Relaxed structures from a DFT study of the fcc Cu(111) / 6.8 N atoms per nm² / hcp Ru(0001) junction

They can include metastable forms and reference structures, such as a clean host or a free molecule. Learned potentials proposed many of the starting structures, and made any amorphous part.

The stack (Cu63N5Ru60), relaxed in r2SCAN under constraints:
128
Lattice="9.2423 0 0 -4.6212 8.0041 0 0 0 33" pbc="T T F"
Cu 5.332 0.205 6.5
Cu 2.844 0.821 6.5
Cu 0.355 1.437 6.5
Cu 7.109 2.052 6.5
Cu 4.621 2.668 6.5
Cu 2.133 3.284 6.5
Cu -0.355 3.899 6.5
Cu 6.399 4.515 6.5
Cu 3.91 5.131 6.5
Cu 1.422 5.747 6.5
Cu -1.066 6.362 6.5
Cu -3.555 6.978 6.5
Cu 3.199 7.594 6.5
Cu 1.422 0.41 8.544
Cu 8.176 1.026 8.544
Cu 5.688 1.642 8.544
Cu 3.199 2.258 8.544
Cu 0.711 2.873 8.544
Cu -1.777 3.489 8.544
Cu 4.977 4.105 8.544
Cu 2.488 4.72 8.544
Cu 0 5.336 8.544
Cu -2.488 5.952 8.544
Cu 4.266 6.567 8.544
Cu 1.777 7.183 8.544
Cu -0.711 7.799 8.544
Cu 6.758 0.607 10.572
Cu 4.257 1.238 10.558
Cu 1.779 1.83 10.559
Cu -0.708 2.46 10.578
Cu 6.043 3.088 10.587
Cu 3.549 3.7 10.567
Cu 1.035 4.293 10.566
Cu -1.426 4.915 10.629
Cu 5.348 5.534 10.595
Cu 2.833 6.16 10.565
Cu 0.33 6.761 10.571
Cu -2.139 7.369 10.606
Cu 4.623 7.983 10.59
Cu 5.286 0.208 12.562
Cu 2.848 0.831 12.607
Cu 0.391 1.444 12.593
Cu 7.114 2.074 12.589
Cu 4.585 2.697 12.599
Cu 2.129 3.26 12.568
Cu 3.938 5.144 12.586
Cu 1.379 5.708 12.563
Cu 3.199 7.577 12.633
Cu -0.371 3.886 12.721
Cu 6.39 4.488 12.737
Cu -1.089 6.338 12.716
Cu -3.557 6.923 12.692
Cu 5.692 1.658 14.488
Cu 2.522 4.707 14.459
Cu 1.588 7.152 14.52
Cu 1.39 0.349 14.61
Cu 8.304 1.118 14.561
Cu 0.805 2.879 14.72
Cu -0.758 7.846 14.679
Cu -0.09 5.345 14.843
Cu 4.281 6.541 14.797
Cu -1.742 3.545 14.853
Cu -2.551 5.865 14.884
N 2.598 0.827 16.008
N 4.921 2.427 16.016
N 2.398 3.594 15.985
N 2.579 6.338 15.961
N 7.205 1.029 16.067
Ru 1.006 0.955 17.209
Ru 5.623 0.996 17.217
Ru 3.323 2.302 17.166
Ru -1.221 2.357 17.218
Ru 0.94 3.661 17.24
Ru 5.683 3.741 17.169
Ru -1.305 4.981 17.188
Ru 3.347 4.971 17.163
Ru 0.964 6.334 17.165
Ru -1.267 7.555 17.245
Ru 3.388 7.646 17.214
Ru -3.606 6.292 17.254
Ru 0.27 2.308 19.343
Ru -2.055 3.639 19.315
Ru 0.259 5.003 19.342
Ru 4.865 4.975 19.33
Ru -4.354 7.66 19.342
Ru 0.262 7.652 19.332
Ru 2.568 0.98 19.376
Ru 7.189 0.978 19.387
Ru 4.881 2.329 19.363
Ru 2.568 3.653 19.35
Ru -2.059 6.303 19.355
Ru 2.564 6.312 19.363
Ru 1.027 0.979 21.54
Ru 5.644 0.984 21.536
Ru -1.281 2.318 21.511
Ru 3.336 2.318 21.506
Ru 1.02 3.65 21.527
Ru 5.645 3.656 21.526
Ru -1.284 4.978 21.479
Ru 3.335 4.983 21.517
Ru -3.603 6.312 21.53
Ru 1.021 6.32 21.529
Ru 3.34 7.649 21.496
Ru -1.281 7.651 21.509
Ru 2.569 0.981 23.649
Ru 7.19 0.981 23.649
Ru 0.258 2.315 23.649
Ru 4.88 2.315 23.649
Ru -2.052 3.649 23.649
Ru 2.569 3.649 23.649
Ru 0.258 4.983 23.649
Ru 4.88 4.983 23.649
Ru -2.052 6.317 23.649
Ru 2.569 6.317 23.649
Ru -4.363 7.651 23.649
Ru 0.258 7.651 23.649
Ru 1.029 0.981 25.795
Ru 5.65 0.981 25.795
Ru -1.282 2.315 25.795
Ru 3.339 2.315 25.795
Ru 1.029 3.649 25.795
Ru 5.65 3.649 25.795
Ru -1.282 4.983 25.795
Ru 3.339 4.983 25.795
Ru -3.593 6.317 25.795
Ru 1.029 6.317 25.795
Ru -1.282 7.651 25.795
Ru 3.339 7.651 25.795

The stack (Cu62N5Ru60), relaxed in r2SCAN under constraints:
127
Lattice="9.2423 0 0 -4.6212 8.0041 0 0 0 33" pbc="T T F"
Cu 5.332 0.205 6.5
Cu 2.844 0.821 6.5
Cu 0.355 1.437 6.5
Cu 7.109 2.052 6.5
Cu 4.621 2.668 6.5
Cu 2.133 3.284 6.5
Cu -0.355 3.899 6.5
Cu 6.399 4.515 6.5
Cu 3.91 5.131 6.5
Cu 1.422 5.747 6.5
Cu -1.066 6.362 6.5
Cu -3.555 6.978 6.5
Cu 3.199 7.594 6.5
Cu 1.422 0.41 8.544
Cu 8.176 1.026 8.544
Cu 5.688 1.642 8.544
Cu 3.199 2.258 8.544
Cu 0.711 2.873 8.544
Cu -1.777 3.489 8.544
Cu 4.977 4.105 8.544
Cu 2.488 4.72 8.544
Cu 0 5.336 8.544
Cu -2.488 5.952 8.544
Cu 4.266 6.567 8.544
Cu 1.777 7.183 8.544
Cu -0.711 7.799 8.544
Cu 9.217 0.004 10.575
Cu 6.747 0.603 10.584
Cu 4.253 1.215 10.589
Cu 1.774 1.842 10.591
Cu -0.719 2.457 10.57
Cu 6.029 3.059 10.563
Cu 3.557 3.7 10.577
Cu 1.074 4.307 10.607
Cu -1.428 4.903 10.553
Cu 5.314 5.551 10.574
Cu 2.847 6.144 10.615
Cu 0.368 6.754 10.577
Cu -2.154 7.394 10.557
Cu -1.089 6.311 12.52
Cu 5.35 0.183 12.625
Cu 2.822 0.806 12.643
Cu 0.316 1.444 12.624
Cu 7.074 2.068 12.604
Cu 4.625 2.639 12.606
Cu 2.197 3.291 12.631
Cu -0.38 3.892 12.612
Cu 6.385 4.483 12.558
Cu -3.614 7.034 12.594
Cu 3.931 5.141 12.696
Cu 1.412 5.715 12.709
Cu 3.16 7.589 12.68
Cu 0.854 2.914 14.528
Cu -2.627 6.009 14.462
Cu -0.722 7.578 14.495
Cu 8.069 1.123 14.637
Cu 5.069 3.96 14.638
Cu 3.259 2.21 14.722
Cu 1.324 0.438 14.773
Cu 2.629 4.696 14.815
Cu 4.187 6.644 14.817
Cu 1.787 7.086 14.769
N 6.747 2.006 15.848
N 4.207 0.908 15.877
N -0.22 3.442 15.925
N -2.742 4.775 15.877
N -0.267 6.197 15.85
Ru 5.11 2.193 17.006
Ru 0.559 4.85 17.009
Ru -1.86 6.165 17.045
Ru 7.433 0.745 17.122
Ru 2.706 0.845 17.101
Ru 0.526 2.098 17.097
Ru -1.831 3.46 17.052
Ru 2.817 3.515 17.145
Ru 5.011 4.855 17.104
Ru 2.818 6.163 17.103
Ru -4.144 7.544 17.131
Ru 0.484 7.51 17.089
Ru -0.286 0.834 19.24
Ru 2.028 2.168 19.217
Ru 6.644 2.161 19.234
Ru -0.285 3.514 19.241
Ru 4.354 3.489 19.204
Ru 2.024 4.833 19.227
Ru -0.289 6.154 19.25
Ru -2.587 7.488 19.209
Ru 2.008 7.487 19.236
Ru 4.341 0.837 19.262
Ru -2.594 4.831 19.262
Ru 4.334 6.175 19.252
Ru 2.788 0.83 21.386
Ru 7.411 0.826 21.412
Ru 0.483 2.165 21.389
Ru 5.101 2.163 21.398
Ru -1.83 3.492 21.405
Ru 2.795 3.5 21.418
Ru 0.486 4.83 21.398
Ru 5.104 4.828 21.39
Ru -1.832 6.163 21.418
Ru 2.791 6.162 21.391
Ru -4.135 7.506 21.393
Ru 0.477 7.496 21.408
Ru -0.285 0.827 23.532
Ru 4.336 0.827 23.532
Ru 2.026 2.161 23.532
Ru 6.647 2.161 23.532
Ru -0.285 3.495 23.532
Ru 4.336 3.495 23.532
Ru -2.595 4.829 23.532
Ru 2.026 4.829 23.532
Ru -0.285 6.163 23.532
Ru 4.336 6.163 23.532
Ru -2.595 7.497 23.532
Ru 2.026 7.497 23.532
Ru 2.796 0.827 25.679
Ru 7.417 0.827 25.679
Ru 0.485 2.161 25.679
Ru 5.107 2.161 25.679
Ru -1.825 3.495 25.679
Ru 2.796 3.495 25.679
Ru 0.485 4.829 25.679
Ru 5.107 4.829 25.679
Ru -1.825 6.163 25.679
Ru 2.796 6.163 25.679
Ru -4.136 7.497 25.679
Ru 0.485 7.497 25.679

One of the parted halves (N5Ru60), relaxed in r2SCAN with the first 24 atoms held:
65
Lattice="9.2423 0 0 -4.6212 8.0041 0 0 0 33" pbc="T T F"
Ru -0.362 1.228 23.726
Ru 4.259 1.228 23.726
Ru 1.948 2.562 23.726
Ru 6.569 2.562 23.726
Ru -0.362 3.896 23.726
Ru 4.259 3.896 23.726
Ru -2.673 5.23 23.726
Ru 1.948 5.23 23.726
Ru -0.362 6.564 23.726
Ru 4.259 6.564 23.726
Ru -2.673 7.898 23.726
Ru 1.948 7.898 23.726
Ru 1.178 1.228 25.872
Ru 5.799 1.228 25.872
Ru -1.133 2.562 25.872
Ru 3.489 2.562 25.872
Ru 1.178 3.896 25.872
Ru 5.799 3.896 25.872
Ru -1.133 5.23 25.872
Ru 3.489 5.23 25.872
Ru -3.443 6.564 25.872
Ru 1.178 6.564 25.872
Ru -1.133 7.898 25.872
Ru 3.489 7.898 25.872
N 4.261 1.229 16.117
N -0.36 3.895 16.204
N 4.314 4.032 16.17
N 2.042 7.785 16.169
N -2.813 7.875 16.169
Ru 5.833 1.218 17.221
Ru 3.483 2.594 17.22
Ru -1.153 7.876 17.219
Ru 1.135 1.238 17.297
Ru -1.146 2.544 17.299
Ru 1.206 3.891 17.298
Ru 5.835 3.93 17.295
Ru -1.137 5.252 17.299
Ru 3.47 5.266 17.309
Ru -3.463 6.528 17.309
Ru 1.193 6.519 17.296
Ru 3.534 7.897 17.308
Ru -0.372 1.238 19.417
Ru 4.259 1.228 19.408
Ru 1.961 2.556 19.384
Ru 6.559 2.554 19.383
Ru 4.256 3.897 19.449
Ru -2.659 5.233 19.418
Ru 1.944 5.218 19.418
Ru -0.362 6.577 19.383
Ru 4.259 6.563 19.4
Ru -2.673 7.895 19.448
Ru 1.951 7.899 19.449
Ru -0.362 3.895 19.453
Ru 1.184 1.23 21.61
Ru 5.801 1.229 21.592
Ru -1.134 2.562 21.598
Ru 3.493 2.56 21.593
Ru 1.185 3.891 21.597
Ru 5.804 3.894 21.61
Ru -1.125 5.234 21.597
Ru 3.494 5.227 21.599
Ru -3.437 6.566 21.599
Ru 1.18 6.564 21.611
Ru -1.128 7.898 21.593
Ru 3.489 7.898 21.599

One of the parted halves (Cu65N), relaxed in r2SCAN with the first 26 atoms held:
66
Lattice="9.2423 0 0 -4.6212 8.0041 0 0 0 33" pbc="T T F"
Cu 5.332 0.205 6.5
Cu 2.844 0.821 6.5
Cu 0.355 1.437 6.5
Cu 7.109 2.052 6.5
Cu 4.621 2.668 6.5
Cu 2.133 3.284 6.5
Cu -0.355 3.899 6.5
Cu 6.399 4.515 6.5
Cu 3.91 5.131 6.5
Cu 1.422 5.747 6.5
Cu -1.066 6.362 6.5
Cu -3.555 6.978 6.5
Cu 3.199 7.594 6.5
Cu 1.422 0.41 8.544
Cu 8.176 1.026 8.544
Cu 5.688 1.642 8.544
Cu 3.199 2.258 8.544
Cu 0.711 2.873 8.544
Cu -1.777 3.489 8.544
Cu 4.977 4.105 8.544
Cu 2.488 4.72 8.544
Cu 0 5.336 8.544
Cu -2.488 5.952 8.544
Cu 4.266 6.567 8.544
Cu 1.777 7.183 8.544
Cu -0.711 7.799 8.544
Cu 6.744 0.613 10.584
Cu 4.262 1.227 10.583
Cu 1.78 1.843 10.581
Cu -0.717 2.455 10.575
Cu 6.033 3.07 10.58
Cu 3.554 3.686 10.585
Cu 1.067 4.308 10.577
Cu -1.43 4.925 10.576
Cu 5.329 5.541 10.579
Cu 2.84 6.152 10.578
Cu 0.349 6.775 10.581
Cu -2.134 7.389 10.585
Cu 4.615 8.002 10.578
Cu 5.321 0.211 12.636
Cu 2.845 0.821 12.638
Cu 0.362 1.437 12.606
Cu 7.096 2.046 12.625
Cu 4.611 2.657 12.636
Cu 2.134 3.28 12.625
Cu -0.362 3.896 12.588
Cu 6.387 4.501 12.603
Cu 3.9 5.127 12.61
Cu 1.407 5.755 12.604
Cu -1.073 6.365 12.623
Cu -3.558 6.974 12.611
Cu 3.193 7.596 12.611
Cu 1.384 0.393 14.626
Cu 8.199 1.03 14.616
Cu 0.691 2.889 14.614
Cu -1.764 3.489 14.612
Cu 4.969 4.136 14.622
Cu 2.46 4.745 14.616
Cu -0.016 5.312 14.614
Cu -2.509 5.919 14.616
Cu 4.257 6.566 14.627
Cu 1.796 7.163 14.624
Cu 5.774 1.662 14.731
Cu 3.125 2.328 14.731
Cu -0.75 7.701 14.725
N 4.256 1.224 15.631

One of the parted halves (N5Ru60), relaxed in r2SCAN with the first 24 atoms held:
65
Lattice="9.2423 0 0 -4.6212 8.0041 0 0 0 33" pbc="T T F"
Ru -0.362 1.228 23.726
Ru 4.259 1.228 23.726
Ru 1.948 2.562 23.726
Ru 6.569 2.562 23.726
Ru -0.362 3.896 23.726
Ru 4.259 3.896 23.726
Ru -2.673 5.23 23.726
Ru 1.948 5.23 23.726
Ru -0.362 6.564 23.726
Ru 4.259 6.564 23.726
Ru -2.673 7.898 23.726
Ru 1.948 7.898 23.726
Ru 1.178 1.228 25.872
Ru 5.799 1.228 25.872
Ru -1.133 2.562 25.872
Ru 3.489 2.562 25.872
Ru 1.178 3.896 25.872
Ru 5.799 3.896 25.872
Ru -1.133 5.23 25.872
Ru 3.489 5.23 25.872
Ru -3.443 6.564 25.872
Ru 1.178 6.564 25.872
Ru -1.133 7.898 25.872
Ru 3.489 7.898 25.872
N -0.36 1.229 16.117
N 4.262 3.896 16.205
N -0.309 4.033 16.169
N -2.579 7.786 16.17
N 1.808 7.873 16.168
Ru 1.211 1.218 17.222
Ru -1.138 2.594 17.219
Ru 3.469 7.876 17.219
Ru 5.756 1.238 17.296
Ru 3.475 2.544 17.299
Ru 1.214 3.93 17.295
Ru 5.827 3.892 17.298
Ru -1.151 5.267 17.309
Ru 3.484 5.253 17.3
Ru -3.428 6.52 17.297
Ru 1.158 6.528 17.31
Ru -1.087 7.897 17.309
Ru -0.362 1.228 19.408
Ru 4.25 1.238 19.417
Ru 1.938 2.555 19.383
Ru 6.582 2.555 19.384
Ru -0.365 3.897 19.448
Ru -2.676 5.218 19.417
Ru 1.961 5.233 19.418
Ru -0.361 6.563 19.401
Ru 4.259 6.578 19.383
Ru -2.67 7.899 19.449
Ru 1.949 7.895 19.448
Ru 4.259 3.895 19.454
Ru 1.18 1.23 21.593
Ru 5.805 1.23 21.611
Ru -1.128 2.56 21.592
Ru 3.487 2.562 21.598
Ru 1.183 3.894 21.61
Ru 5.806 3.891 21.597
Ru -1.127 5.227 21.6
Ru 3.496 5.235 21.597
Ru -3.441 6.564 21.611
Ru 1.184 6.567 21.6
Ru -1.132 7.898 21.599
Ru 3.494 7.898 21.593

One of the parted halves (Cu65N), relaxed in r2SCAN with the first 26 atoms held:
66
Lattice="9.2423 0 0 -4.6212 8.0041 0 0 0 33" pbc="T T F"
Cu 5.332 0.205 6.5
Cu 2.844 0.821 6.5
Cu 0.355 1.437 6.5
Cu 7.109 2.052 6.5
Cu 4.621 2.668 6.5
Cu 2.133 3.284 6.5
Cu -0.355 3.899 6.5
Cu 6.399 4.515 6.5
Cu 3.91 5.131 6.5
Cu 1.422 5.747 6.5
Cu -1.066 6.362 6.5
Cu -3.555 6.978 6.5
Cu 3.199 7.594 6.5
Cu 1.422 0.41 8.544
Cu 8.176 1.026 8.544
Cu 5.688 1.642 8.544
Cu 3.199 2.258 8.544
Cu 0.711 2.873 8.544
Cu -1.777 3.489 8.544
Cu 4.977 4.105 8.544
Cu 2.488 4.72 8.544
Cu 0 5.336 8.544
Cu -2.488 5.952 8.544
Cu 4.266 6.567 8.544
Cu 1.777 7.183 8.544
Cu -0.711 7.799 8.544
Cu -0.002 0.002 10.585
Cu 6.747 0.615 10.578
Cu 4.256 1.229 10.584
Cu 1.774 1.844 10.583
Cu -0.709 2.459 10.581
Cu 6.036 3.071 10.575
Cu 3.545 3.687 10.58
Cu 1.065 4.302 10.585
Cu -1.422 4.924 10.577
Cu 5.324 5.542 10.576
Cu 2.841 6.157 10.579
Cu 0.352 6.768 10.578
Cu -2.14 7.391 10.582
Cu 5.325 0.209 12.61
Cu 2.832 0.828 12.636
Cu 0.357 1.438 12.638
Cu 7.116 2.054 12.606
Cu 4.607 2.663 12.624
Cu 2.122 3.275 12.636
Cu -0.354 3.897 12.625
Cu 6.392 4.513 12.588
Cu 3.898 5.118 12.603
Cu 1.411 5.744 12.61
Cu -1.082 6.372 12.604
Cu -3.562 6.983 12.624
Cu 3.196 7.591 12.611
Cu 8.137 1.01 14.626
Cu 5.711 1.647 14.616
Cu -1.798 3.506 14.614
Cu 4.99 4.107 14.612
Cu 2.48 4.754 14.622
Cu -0.029 5.362 14.616
Cu -2.505 5.93 14.615
Cu 4.245 6.536 14.616
Cu 1.768 7.184 14.627
Cu -0.693 7.781 14.625
Cu 1.382 0.315 14.727
Cu 3.286 2.28 14.732
Cu 0.636 2.946 14.732
N 1.769 1.843 15.633

One of the parted halves (N4Ru60), relaxed in r2SCAN with the first 24 atoms held:
64
Lattice="9.2423 0 0 -4.6212 8.0041 0 0 0 33" pbc="T T F"
Ru -0.362 1.228 23.726
Ru 4.259 1.228 23.726
Ru 1.948 2.562 23.726
Ru 6.569 2.562 23.726
Ru -0.362 3.896 23.726
Ru 4.259 3.896 23.726
Ru -2.673 5.23 23.726
Ru 1.948 5.23 23.726
Ru -0.362 6.564 23.726
Ru 4.259 6.564 23.726
Ru -2.673 7.898 23.726
Ru 1.948 7.898 23.726
Ru 1.178 1.228 25.872
Ru 5.799 1.228 25.872
Ru -1.133 2.562 25.872
Ru 3.489 2.562 25.872
Ru 1.178 3.896 25.872
Ru 5.799 3.896 25.872
Ru -1.133 5.23 25.872
Ru 3.489 5.23 25.872
Ru -3.443 6.564 25.872
Ru 1.178 6.564 25.872
Ru -1.133 7.898 25.872
Ru 3.489 7.898 25.872
N -0.358 3.896 16.21
N 4.263 3.896 16.21
N -2.669 7.898 16.209
N 1.952 7.897 16.209
Ru 1.168 1.249 17.295
Ru 5.79 1.248 17.295
Ru -1.142 2.542 17.296
Ru 3.479 2.542 17.296
Ru 1.208 3.896 17.293
Ru 5.829 3.897 17.294
Ru -1.142 5.251 17.296
Ru 3.479 5.251 17.296
Ru -3.453 6.544 17.295
Ru 1.168 6.544 17.296
Ru -1.103 7.898 17.294
Ru 3.519 7.899 17.293
Ru -0.361 1.227 19.39
Ru 4.26 1.227 19.39
Ru 1.949 2.562 19.39
Ru 6.57 2.562 19.391
Ru -2.672 5.23 19.391
Ru 1.949 5.23 19.391
Ru -0.361 6.565 19.391
Ru 4.26 6.564 19.39
Ru -0.361 3.896 19.456
Ru 4.26 3.896 19.457
Ru -2.672 7.898 19.457
Ru 1.949 7.898 19.457
Ru 1.183 1.228 21.599
Ru 5.804 1.228 21.599
Ru -1.128 2.562 21.599
Ru 3.493 2.562 21.599
Ru 1.181 3.896 21.599
Ru 5.802 3.896 21.599
Ru -1.128 5.229 21.6
Ru 3.493 5.23 21.599
Ru -3.439 6.564 21.599
Ru 1.183 6.564 21.599
Ru -1.13 7.898 21.6
Ru 3.492 7.898 21.599
